Relaxed structures: AgMg(110) on TaN-ended Ta2N(11−21) (ε-Fe2N structure)

The metal film is strained to fit the substrate, and the learned potential PET-MAD placed it. DFT then relaxed the substrate's upper half and the film's two nearest planes, with the rest of the film rigid.

The substrate's slab alone (24 N and 48 Ta atoms), relaxed in r2SCAN+rVV10:
72
Lattice="5.7922 7.0747 0 -8.6411 7.0747 0 0 0 28.5257" pbc="T T F"
N -0.984 2.823 5.509
N -4.52 5.732 5.5
N 2.696 5.732 5.5
N -2.408 9.898 5.509
N -8.105 6.657 6.272
N -0.888 6.657 6.272
Ta -5.987 6.898 6.319
Ta 1.23 6.898 6.319
N -6.213 9.068 6.25
N 1.003 9.068 6.25
Ta -2.623 2.221 6.433
Ta -0.627 4.531 6.443
Ta -4.047 9.295 6.433
Ta -2.051 11.605 6.443
Ta 0.334 1.699 6.528
Ta -1.09 8.774 6.528
Ta -4.964 4.109 6.603
Ta 2.252 4.109 6.603
Ta -3.001 6.407 6.634
Ta 4.216 6.407 6.634
N -4.47 7.588 7.636
N 2.747 7.588 7.636
Ta -2.651 4.19 8.512
Ta -4.075 11.264 8.512
Ta -7.961 6.535 8.568
Ta -0.744 6.535 8.568
Ta -6.012 8.873 8.577
Ta 1.205 8.873 8.577
N -4.78 3.913 8.749
N 2.437 3.913 8.749
Ta -1.609 1.317 8.951
Ta 0.323 3.675 8.95
Ta -4.964 6.033 8.95
Ta 2.253 6.033 8.95
Ta -3.033 8.392 8.951
Ta -1.102 10.75 8.95
N -1.153 4.922 9.908
N -6.454 7.276 9.928
N 0.763 7.276 9.928
N -2.577 11.997 9.908
Ta 0.674 1.395 10.906
Ta 2.633 3.751 10.879
Ta -2.673 6.091 10.891
Ta 4.543 6.091 10.891
Ta -0.75 8.47 10.906
Ta 1.209 10.826 10.879
N -2.852 8.239 11.14
N 4.365 8.239 11.14
Ta -1.585 3.309 11.243
Ta -3.009 10.384 11.243
Ta -6.898 5.657 11.28
Ta 0.319 5.657 11.28
Ta -4.96 8.012 11.299
Ta 2.257 8.012 11.299
N -6.503 9.257 12.267
N 0.714 9.257 12.267
Ta -1.211 1.037 13.228
Ta 0.632 3.441 13.152
Ta -4.637 5.772 13.17
Ta 2.58 5.772 13.17
Ta -2.635 8.112 13.228
Ta -0.792 10.515 13.152
Ta -3.519 3.02 13.405
Ta -1.685 5.314 13.442
Ta -7.032 7.608 13.445
Ta 0.184 7.608 13.445
Ta -4.943 10.094 13.405
Ta -3.109 12.389 13.442
N -1.446 3.152 13.603
N 0.453 5.519 13.586
N -2.87 10.227 13.603
N -0.971 12.593 13.586

The strained film alone (28 Ag and 28 Mg atoms), relaxed in r2SCAN+rVV10:
56
Lattice="5.7922 7.0747 0 -8.6411 7.0747 0 0 0 28.5257" pbc="T T F"
Mg -0.464 0.74 15.659
Mg 0.784 4.782 15.659
Mg -2.512 5.793 15.659
Mg -5.808 6.804 15.659
Mg 2.032 8.825 15.659
Mg -1.264 9.836 15.659
Mg -4.56 10.846 15.659
Ag 1.809 2.256 16.079
Ag -1.488 3.267 16.079
Ag -4.784 4.277 16.079
Ag 3.057 6.299 16.079
Ag -0.24 7.309 16.079
Ag -3.536 8.32 16.079
Ag -2.288 12.363 16.079
Ag 2.429 4.276 18.166
Ag -0.867 5.287 18.166
Ag -4.164 6.297 18.166
Ag -7.46 7.308 18.166
Ag 3.677 8.319 18.166
Ag 0.381 9.329 18.166
Ag -2.916 10.34 18.166
Mg 0.159 2.759 18.267
Mg -3.137 3.77 18.267
Mg 4.703 5.791 18.267
Mg 1.407 6.802 18.267
Mg -1.889 7.812 18.267
Mg -5.186 8.823 18.267
Mg -0.641 11.855 18.267
Mg -0.466 0.738 20.544
Ag 1.806 2.254 20.544
Ag -1.491 3.265 20.544
Ag -4.787 4.275 20.544
Mg 0.782 4.781 20.544
Mg -2.515 5.791 20.544
Ag 3.054 6.297 20.544
Mg -5.811 6.802 20.544
Ag -0.243 7.307 20.544
Ag -3.539 8.318 20.544
Mg 2.03 8.823 20.544
Mg -1.267 9.834 20.544
Mg -4.563 10.845 20.544
Ag -2.291 12.361 20.544
Mg 0.158 2.759 22.869
Mg -3.139 3.77 22.869
Ag 2.43 4.275 22.869
Ag -0.867 5.286 22.869
Mg 4.702 5.791 22.869
Ag -4.163 6.297 22.869
Mg 1.406 6.802 22.869
Ag -7.459 7.307 22.869
Mg -1.891 7.813 22.869
Ag 3.678 8.318 22.869
Mg -5.187 8.823 22.869
Ag 0.381 9.329 22.869
Ag -2.915 10.339 22.869
Mg -0.643 11.855 22.869
